Relaxed structures: amorphous Sb18Ge12Te70

A learned potential made each cell by melting and quenching, and DFT then relaxed it at 0 K.

A cell of the glass, with its volume free (12 Ge, 18 Sb and 70 Te atoms), relaxed in r2SCAN+rVV10:
100
Lattice="15.1842 0 0 0 15.1842 0 0 0 15.1842" pbc="T T T"
Te 7.365 13.019 0.055
Te 0.608 5.11 0.303
Te 7.395 8.951 0.681
Te 3.503 7.201 0.867
Sb 13.384 11.825 1.114
Sb 2.851 3.608 1.282
Ge 14.287 1.468 1.389
Te 3.964 11.575 1.36
Ge 4.992 9.164 1.703
Te 5.695 1.377 2.01
Ge 9.558 2.88 2.139
Te 12.907 14.428 2.063
Te 9.62 11.809 2.197
Te 9.882 5.625 2.342
Ge 6.718 14.155 2.329
Te 2.312 14.497 2.264
Te 12.956 8.266 2.475
Sb 0.611 8.567 2.58
Sb 12.802 5.154 2.738
Te 0.867 11.352 3.209
Te 9.233 14.498 3.166
Te 1.519 2.021 3.277
Te 11.896 2.284 3.391
Te 6.401 6.344 3.616
Ge 7.299 10.681 3.937
Te 5.169 12.63 3.896
Te 0.654 4.813 4.021
Te 8.142 2.152 4.322
Te 5.125 8.789 4.37
Te 9.843 8.847 4.525
Sb 9.5 6.119 5.187
Te 14.141 11.457 5.327
Te 0.679 7.906 5.407
Sb 12.999 8.369 5.367
Te 5.219 4.707 5.481
Ge 10.304 13.272 5.531
Te 13.906 14.567 5.63
Te 12.264 5.574 5.715
Sb 10.488 2.513 5.972
Te 13.873 2.148 6.423
Te 8.019 11.794 6.393
Te 1.054 4.007 6.674
Te 2.519 15.016 6.812
Te 3.49 10.902 6.861
Te 9.838 0.088 7.265
Sb 9.655 9.663 7.343
Ge 7.155 5.159 7.386
Te 6.879 7.935 7.514
Te 6.136 14.28 7.461
Sb 0.553 10.219 7.62
Te 3.002 6.219 7.698
Te 11.847 11.491 7.826
Te 5.753 1.867 7.867
Ge 0.122 14.504 7.856
Ge 3.068 2.054 8.488
Te 13.065 9.013 8.689
Sb 4.388 9.013 8.844
Sb 3.75 13.352 8.814
Te 10.462 6.405 8.96
Te 9.796 3.691 9.142
Te 14.637 1.422 9.282
Te 14.193 5.987 9.494
Te 0.385 12.491 9.487
Te 5.69 4.699 9.689
Ge 1.533 6.597 9.827
Te 5.976 11.143 10.185
Te 7.427 0.887 10.303
Sb 8.028 7.26 10.402
Te 1.675 9.145 10.5
Sb 11.395 0.307 10.737
Te 3.529 0.577 10.733
Te 9.041 9.958 10.676
Sb 7.675 3.532 11.376
Te 11.548 3.024 11.473
Te 0.783 0.164 11.565
Te 2.52 4.992 11.67
Te 11.614 8.935 11.7
Te 12.545 11.806 12.155
Te 13.61 5.994 12.252
Te 5.376 7.656 12.261
Te 9.124 14.879 12.347
Te 13.121 14.697 12.838
Sb 0.217 3.792 12.936
Sb 6.115 10.297 12.957
Te 9.114 6.263 13.117
Sb 2.442 8.097 13.497
Te 5.497 3.546 13.557
Te 3.365 10.841 13.67
Te 5.569 14.467 13.681
Sb 14.923 11.73 13.793
Te 2.798 1.917 14.209
Te 10.297 8.699 14.206
Te 12.655 2.24 14.305
Ge 6.683 6.568 14.545
Te 14.97 9.017 14.488
Ge 6.599 1.473 14.721
Te 10.92 11.861 14.745
Te 9.254 1.58 14.763
Te 12.028 4.924 14.972
Te 0.935 15.086 15.16

A cell of the glass, with its volume free (12 Ge, 18 Sb and 70 Te atoms), relaxed in r2SCAN+rVV10:
100
Lattice="15.0889 0 0 0 15.0889 0 0 0 15.0889" pbc="T T T"
Ge 2.849 8.535 0.118
Sb 0.55 3.765 0.478
Te 6.355 11.474 0.514
Te 6.148 1.177 0.578
Te 4.377 4.993 0.577
Te 9.699 8.888 0.923
Te 10.325 4.723 1.126
Ge 14.204 8.39 1.098
Te 7.123 7.582 1.322
Te 14.333 1.365 1.357
Ge 8.653 1.606 1.879
Sb 8.855 12.42 1.881
Te 2.632 14.082 1.888
Te 3.324 2.804 2.025
Ge 14.544 11.805 2.427
Te 3.525 7.276 2.489
Te 0.969 9.697 2.519
Ge 8.284 5.475 2.575
Te 4.741 10.849 2.646
Te 12.774 6.984 2.847
Te 11.578 13.779 2.762
Sb 0.831 5.764 3.334
Te 7.572 14.584 3.277
Te 7.086 3.352 3.417
Ge 10.385 8.918 3.585
Te 0.532 13.862 3.651
Te 11.114 1.573 3.915
Sb 6.339 8.749 3.945
Te 12.417 11.243 3.865
Te 14.176 3.439 3.98
Ge 2.747 4.134 4.218
Te 8.365 10.744 4.422
Te 4.539 13.508 4.48
Te 8.99 6.775 4.728
Ge 13.707 8.633 4.806
Te 4.673 5.328 5.425
Te 1.644 2.056 5.46
Te 10.234 3.758 5.467
Sb 2.522 11.731 5.541
Sb 10.498 14.392 5.545
Sb 12.775 5.149 5.754
Te 0.638 7.037 5.86
Te 4.203 0.892 6.093
Te 13.297 14.417 6.273
Te 7.549 1.32 6.471
Te 4.226 9.646 6.509
Te 11.763 8.273 6.794
Te 14.408 11.084 7.414
Te 6.772 13.298 7.505
Ge 4.47 3.902 7.761
Te 2.597 13.373 7.834
Te 9.997 0.964 8.016
Te 10.41 11.675 8.036
Te 13.37 3.626 8.116
Sb 1.125 4 8.095
Te 7.714 8.807 8.076
Ge 5.979 10.781 8.106
Te 7.084 3.369 8.29
Sb 13.975 8.512 8.618
Te 13.027 0.054 8.886
Te 10.047 6.18 8.862
Te 4.288 6.322 9.077
Ge 1.208 11.635 9.142
Sb 8.871 13.587 9.487
Te 1.235 1.554 9.634
Sb 12.526 12.255 9.806
Te 2.029 9.379 10.165
Te 3.913 1.886 10.409
Sb 4.877 14.271 10.382
Te 7.925 5.439 10.648
Sb 6.743 8.032 10.649
Te 4.924 10.811 10.592
Te 0.771 5.529 10.726
Te 12.026 5.649 10.703
Te 12.889 9.586 10.955
Te 0.383 12.982 11.228
Te 7.151 0.721 11.362
Sb 3.516 5.131 11.564
Te 7.442 11.715 11.577
Ge 14.851 3.124 11.764
Te 9.04 9.178 12.105
Te 11.168 13.23 12.199
Te 12.906 0.378 12.304
Te 9.799 2.858 12.412
Sb 0.757 10.528 12.619
Te 10.894 7.014 12.908
Te 3.724 14.041 13.021
Te 4.355 7.375 13.143
Te 1.89 2.676 13.361
Sb 8.802 5.121 13.726
Te 5.794 3.223 13.811
Sb 6.912 14.189 13.757
Te 3.242 11.311 13.89
Te 13.254 4.393 13.97
Sb 11.642 2 14.405
Te 0.63 7.182 14.406
Te 9.593 14.468 14.805
Te 0.702 14.723 14.843
Te 12.422 9.849 14.95
Te 13.957 12.381 14.981

A cell of the glass, with its volume free (12 Ge, 18 Sb and 70 Te atoms), relaxed in r2SCAN+rVV10:
100
Lattice="15.1114 0 0 0 15.1114 0 0 0 15.1114" pbc="T T T"
Te 9.061 13.537 0.002
Sb 8.232 10.669 0.113
Ge 6.242 0.12 0.304
Te 10.683 1.829 0.543
Te 7.192 3.639 0.451
Te 7.74 7.662 0.672
Te 11.741 5.261 0.818
Te 3.831 1.374 0.998
Te 3.789 5.888 0.993
Te 13.01 0.358 1.075
Te 0.519 3.904 1.173
Te 12.56 7.787 1.735
Te 5.497 11.252 1.835
Te 1.296 10.756 2.355
Ge 8.719 13.355 2.54
Sb 5.214 3.673 2.579
Sb 13.225 3.429 2.662
Ge 9.106 5.514 2.769
Te 12.532 11.332 2.839
Te 9.24 10.779 2.925
Te 6.138 13.72 3.118
Ge 1.285 1.185 3.292
Te 14.801 12.856 3.269
Te 1.437 7.098 3.852
Te 6.79 9.666 3.886
Te 10.463 14.664 3.86
Te 6.488 1.543 4.246
Te 10.305 7.579 4.154
Te 10.315 3.541 4.342
Te 4.066 8.354 4.322
Ge 14.937 9.225 4.278
Te 2.545 3.408 4.424
Te 6.81 5.661 4.371
Te 14.085 5.468 4.476
Sb 3.27 11.134 4.545
Te 2.785 14.404 4.727
Te 14.251 1.226 5.098
Te 11.723 10.701 5.61
Ge 8.825 0.023 5.919
Ge 4.072 1.675 5.883
Sb 7.7 3.548 6.028
Sb 11.432 5.727 6.047
Ge 0.198 3.546 6.133
Te 1.119 10.557 6.347
Te 13.187 12.706 6.798
Te 13.13 8.379 6.906
Te 8.882 12.588 7.146
Sb 0.957 14.542 7.128
Te 10.991 1.111 7.283
Te 4.98 4.093 7.267
Sb 3.329 8.642 7.374
Te 4.864 11.097 7.399
Te 5.796 14.944 7.543
Te 1.85 5.712 7.794
Te 7.238 9.634 7.88
Te 9.116 5.681 8.074
Te 2.043 1.813 8.202
Te 13.221 3.848 8.246
Te 5.822 7.207 8.191
Sb 11.353 13.653 8.764
Te 14.397 6.324 8.872
Sb 8.886 1.978 9.023
Te 10.418 8.557 9.225
Ge 4.271 0.941 9.334
Te 2.362 12.94 9.29
Sb 7.166 13.177 9.331
Te 13.908 0.002 9.494
Te 5.477 3.19 9.905
Sb 10.578 4.202 10.065
Te 2.167 8.853 10.175
Te 11.831 10.807 10.241
Sb 3.327 6.288 10.283
Sb 14.978 12.752 10.641
Te 8.966 14.883 10.81
Te 8.52 8.355 11.238
Te 4.056 14.687 11.511
Te 4.589 10.166 11.634
Te 12.408 6.529 11.793
Te 1.688 3.017 12.191
Ge 10.144 11.613 12.166
Te 6.005 5.845 12.336
Te 13.886 2.709 12.465
Te 8.682 4.324 12.524
Te 1.592 5.754 12.611
Te 6.111 1.265 12.68
Te 12.079 13.499 12.679
Te 13.929 9.624 12.847
Te 6.676 11.858 12.825
Te 10.817 2.144 12.898
Te 0.944 13.409 13.171
Sb 10.045 7.058 13.317
Ge 13.958 5.476 13.849
Te 3.826 9.065 14.043
Sb 4.701 3.392 14.104
Te 10.867 9.982 14.213
Sb 13.833 12.08 14.38
Te 4.785 13.064 14.501
Ge 5.5 7.093 14.577
Sb 0.144 1.567 14.714
Te 14.807 8.122 15.047

A cell of the glass, with its volume free (12 Ge, 18 Sb and 70 Te atoms), relaxed in r2SCAN+rVV10:
100
Lattice="15.1413 0 0 0 15.1413 0 0 0 15.1413" pbc="T T T"
Ge 12.761 8.382 0.078
Te 5.177 12.742 0.172
Te 0.17 8.257 0.361
Sb 8.48 0.882 0.825
Sb 12.376 2.955 0.81
Te 3.087 3.613 0.899
Te 6.549 8.839 1.041
Te 4.118 10.355 1.09
Te 1.003 11.622 1.085
Te 0.052 5.447 1.295
Te 6.519 5.579 1.495
Te 12.386 5.594 1.969
Te 9.486 6.996 2.002
Te 1.994 14.063 2.015
Sb 4.658 1.345 2.086
Sb 11.154 9.435 2.147
Te 14.836 2.443 2.183
Te 11.055 1.24 2.6
Te 2.848 7.451 2.697
Te 6.211 13.776 2.689
Te 6.901 3.058 2.849
Te 12.537 12.294 2.755
Ge 4.238 5.133 3.104
Te 8.899 11.251 3.958
Te 12.961 8.283 4.133
Ge 15.088 5.196 4.327
Ge 1.076 13.672 4.413
Te 2.199 3.665 4.627
Ge 13.531 10.816 4.597
Te 5.162 9.189 4.763
Te 8.322 0.438 4.853
Te 9.511 4.427 4.933
Te 0.989 11.113 4.913
Te 4.907 12.719 4.877
Te 13.898 14.8 4.972
Te 1.542 7.416 5.179
Te 5.702 6.493 5.346
Ge 10.603 1.952 5.373
Sb 10.486 13.115 5.381
Te 2.939 14.765 5.888
Te 5.598 3.001 6.206
Sb 7.231 10.555 6.163
Te 9.15 8.361 6.358
Sb 3.264 5.433 6.608
Sb 11.648 6.219 6.578
Te 13.536 4.05 6.655
Te 0.632 1.313 6.91
Te 12.319 11.329 6.904
Sb 7.917 4.37 7.291
Ge 7.961 0.088 7.424
Sb 14.302 13.612 7.56
Te 9.153 12.989 7.958
Te 13.634 7.821 8.093
Te 9.337 2.134 8.367
Te 5.605 14.747 8.438
Ge 4.848 2.117 8.556
Te 12.461 0.247 8.811
Te 2.306 2.718 8.831
Te 2.512 12.054 8.862
Sb 14.739 5.433 9.121
Sb 8.617 7.947 9.088
Te 2.758 8.396 9.066
Te 10.367 5.696 9.199
Te 5.446 5.872 9.553
Te 5.619 9.696 10.029
Te 10.137 10.097 10.058
Te 1.427 14.369 10.136
Te 14.28 10.88 10.292
Te 6.184 3.192 10.64
Te 12.673 4.028 10.606
Ge 0.987 9.131 10.842
Sb 2.996 5.85 10.894
Sb 12.498 8.676 10.925
Te 11.338 13.895 10.879
Ge 3.842 11.36 10.968
Te 14.356 1.838 11.18
Te 7.502 11.507 11.39
Te 7.449 0.651 11.563
Te 15.071 6.979 11.823
Te 9.44 2.544 11.993
Te 3.389 3.031 12.092
Te 5.309 13.187 12.094
Te 7.823 6.718 12.731
Te 2.387 10.158 12.802
Te 2.188 14.397 12.808
Sb 11.765 0.542 13.038
Te 0.618 3.263 13.224
Sb 5.924 8.732 13.355
Te 11.775 6.534 13.506
Te 12.258 10.461 13.472
Te 3.759 6.77 13.648
Sb 0.132 12.563 13.646
Sb 5.166 4.228 14.226
Te 9.698 14.068 14.212
Ge 9.587 7.503 14.501
Te 9.664 10.191 14.49
Te 5.729 0.912 14.627
Te 9.108 3.342 14.648
Te 13.779 14.635 14.975
Ge 0.898 1.144 15.127

A cell of the glass, with its volume free (12 Ge, 18 Sb and 70 Te atoms), relaxed in r2SCAN+rVV10:
100
Lattice="15.1396 0 0 0 15.1396 0 0 0 15.1396" pbc="T T T"
Sb 5.037 7.695 0.144
Te 0.249 15.091 0.135
Te 3.576 5.18 0.236
Te 2.517 9.194 0.159
Te 7.239 4.956 0.282
Te 5.91 0.685 0.358
Te 9.812 2.324 0.797
Ge 8.382 0.168 0.925
Te 12.49 1.068 0.902
Ge 9.393 6.361 0.886
Ge 1.129 6.527 1.029
Ge 14.477 12.732 0.975
Ge 10.261 12.655 1.423
Te 15.057 3.967 1.515
Te 13.693 8.013 1.841
Te 10.35 10.068 1.866
Te 4.69 12.377 1.931
Ge 12.446 13.736 1.923
Ge 13.074 5.495 2.034
Te 2.787 2.417 2.453
Ge 5.379 1.912 2.585
Sb 2.966 10.186 2.759
Te 6.798 4.07 3.026
Te 5.548 7.997 3.016
Te 1.907 14.934 2.979
Te 0.546 11.794 3.082
Te 8.836 14.04 3.215
Te 9.69 6.826 3.386
Te 3.697 6.085 3.832
Te 11.586 4.687 4.022
Ge 11.355 1.004 4.197
Te 12.738 13.825 4.484
Te 1.41 7.479 4.588
Te 13.657 2.514 4.694
Sb 10.884 10.891 4.827
Te 5.813 0.81 4.93
Sb 6.183 13.082 4.876
Te 8.161 10.191 5.198
Te 12.11 8.433 5.558
Te 1.969 3.168 5.678
Sb 2.519 0.344 5.821
Te 3.472 12.454 5.942
Sb 5.12 4.691 6.197
Te 4.56 9.849 6.213
Sb 9.366 3.533 6.379
Te 7.265 6.493 6.357
Te 10.286 0.925 6.714
Te 0.15 10.791 6.675
Te 0.018 14.803 7.185
Sb 1.876 8.55 7.276
Te 11.173 12.025 7.439
Sb 13.425 2.195 7.508
Te 7.349 13.767 7.503
Te 11.567 4.81 7.717
Te 14.635 6.949 7.971
Sb 13.09 9.527 7.981
Sb 8.49 10.792 8.035
Te 0.846 3.417 8.215
Te 3.817 5.976 8.313
Te 3.985 0.823 8.547
Te 7.478 3.661 8.526
Te 9.556 8.102 8.588
Ge 6.314 7.095 8.864
Te 5.58 9.847 8.913
Sb 4.893 13.247 8.916
Sb 1.432 0.315 9.709
Te 1.807 12.577 9.87
Te 7.917 1.307 10.016
Te 13.131 13.068 10.079
Te 10.856 14.643 10.073
Sb 10.775 4.279 10.427
Te 0.493 6.873 10.662
Te 2.243 9.001 10.658
Te 9.041 11.983 11.029
Te 12.97 2.776 11.291
Te 12.117 6.589 11.333
Te 11.461 10.595 11.326
Sb 9.713 8.192 11.411
Te 5.898 13.763 11.615
Te 5.089 3.103 11.698
Te 7.12 9.866 11.736
Te 5.544 7.224 11.957
Ge 0.98 12.553 12.324
Te 7.848 5.808 12.4
Te 3.429 0.943 12.528
Te 14.342 14.476 12.542
Sb 11.322 0.784 12.62
Te 8.784 2.071 12.623
Sb 3.129 4.934 12.559
Te 15.065 10.165 12.569
Sb 4.512 11.486 12.758
Te 1.304 2.784 12.997
Te 15.086 6.141 13.726
Te 2.677 13.13 14.199
Ge 12.891 7.634 14.332
Te 9.284 13.558 14.306
Te 13.164 11.259 14.437
Te 9.024 8.661 14.835
Te 11.54 5.224 14.967
Te 6.127 11.08 15.072

A cell of the glass, with its volume free (12 Ge, 18 Sb and 70 Te atoms), relaxed in r2SCAN+rVV10:
100
Lattice="15.1026 0 0 0 15.1026 0 0 0 15.1026" pbc="T T T"
Ge 11.367 2.037 0.21
Sb 4.26 1.783 0.266
Te 8.663 11.656 0.54
Ge 14.941 0.076 0.598
Te 0.273 7.378 0.703
Ge 2.866 13.087 0.737
Te 6.26 6.414 0.958
Te 7.01 2.143 1.128
Te 12.702 10.113 1.127
Te 5.429 13.05 1.067
Te 10.045 4.318 1.318
Sb 12.867 5.982 1.288
Te 13.826 2.433 1.481
Te 1.625 10.887 1.496
Te 3 3.806 1.888
Te 9.001 7.606 2.308
Te 11.614 12.762 2.348
Te 2.036 15.04 2.281
Te 14.451 13.46 2.791
Te 10.341 0.237 2.88
Sb 5.557 4.481 3.043
Te 11.792 8.185 3.086
Ge 0.955 7.499 3.246
Te 3.522 8.309 3.479
Te 7.598 9.714 3.489
Sb 13.026 0.981 4.03
Te 6.56 0.467 4.123
Te 0.216 5.35 4.37
Te 14.852 9.419 4.59
Te 12.101 3.658 4.734
Te 3.494 12.808 4.733
Te 11.169 11.338 4.8
Te 4.579 6.327 5.047
Te 4.578 2.151 5.129
Te 0.786 1.396 5.235
Te 7.942 4.596 5.737
Te 6.038 13.29 5.686
Sb 9.703 13.582 5.693
Sb 7.463 8.351 5.967
Te 11.398 6.923 6.125
Sb 10.064 2.329 6.175
Ge 1.924 14.411 6.281
Sb 3.016 9.982 6.408
Sb 14.304 7.405 6.532
Te 11.86 15.087 6.762
Ge 6.254 3.073 6.988
Te 0.189 12.717 7.15
Te 9.931 9.509 7.224
Te 2.354 3.749 7.317
Te 5.776 10.243 7.321
Sb 13.227 4.357 7.834
Te 3.799 0.146 8.023
Te 7.651 1.091 8.035
Te 2.173 7.659 8.07
Ge 9.182 5.816 8.238
Te 9.115 12.187 8.173
Te 13.543 9.696 8.33
Te 4.731 4.346 8.748
Te 10.681 3.506 8.768
Te 2.302 11.6 8.812
Te 14.078 1.827 8.953
Te 6.463 7.475 9.341
Ge 0.767 9.456 9.379
Te 12.048 12.504 9.392
Ge 1.327 2.766 9.517
Te 13.999 6.017 10.107
Te 10.58 7.671 10.183
Te 5.418 13.534 10.183
Sb 6.1 1.248 10.403
Te 7.543 5.087 10.388
Te 2.488 0.648 10.465
Sb 8.242 9.331 10.545
Te 10.674 14.651 10.643
Te 14.524 12.99 10.734
Ge 0.995 4.785 10.97
Te 4.308 10.095 10.995
Te 2.998 6.399 11.31
Sb 13.177 0.694 11.945
Te 0.368 9.227 12.022
Te 7.426 12.806 12.041
Te 8.35 1.567 12.151
Te 10.207 5.96 12.334
Te 11.243 10.885 12.322
Te 11.986 3.067 12.812
Ge 2.56 10.513 12.779
Te 4.677 3.446 13.09
Te 7.658 8.461 13.115
Ge 10.137 13.332 13.122
Sb 13.887 11.79 13.238
Te 1.024 1.484 13.303
Te 2.034 13.099 13.306
Te 0.439 4.173 13.548
Te 12.447 7.067 13.798
Te 7.005 14.974 14.047
Sb 3.06 5.469 14.118
Sb 6.334 11.033 14.064
Te 12.498 14.203 14.345
Sb 7.765 4.419 14.623
Sb 10.279 9.453 14.698
Te 3.38 9.417 15.01
